Relaxed crystal structures

Fe2Ni (I4/mmm), relaxed in PBEsol:
{"group": "I4/mmm", "cell": {"a": 2.438, "c": 10.952}, "sites": [["Ni", "2a", 0, 0, 0], ["Fe", "4e", 0, 0, 0.337]]}

Fe3Ni2 (C2/m), relaxed in PBEsol:
{"group": "I2/m", "cell": {"a": 5.631, "b": 3.451, "c": 5.612, "beta": 90.88}, "sites": [["Fe", "2a", 0, 0, 0], ["Fe", "4i", 0.2024, 0, 0.4069], ["Ni", "4i", 0.401, 0, 0.8013]]}

FeNi (Fd-3m), relaxed in PBEsol:
{"group": "Fd-3m", "origin": 2, "cell": {"a": 7.018}, "sites": [["Fe", "16c", 0, 0, 0], ["Ni", "16d", 0.5, 0.5, 0.5]]}

Fe15Ni17 (R-3m), relaxed in PBEsol:
{"group": "R-3m", "cell": {"a": 9.922, "c": 12.143}, "sites": [["Ni", "3a", 0, 0, 0], ["Fe", "9e", 0.5, 0, 0], ["Fe", "18h", 0.0835, 0.9165, 0.1651], ["Fe", "18g", 0.2502, 0, 0.5], ["Ni", "3b", 0, 0, 0.5], ["Ni", "9d", 0.5, 0, 0.5], ["Ni", "18h", 0.0832, 0.9168, 0.6674], ["Ni", "18f", 0.2506, 0, 0]]}
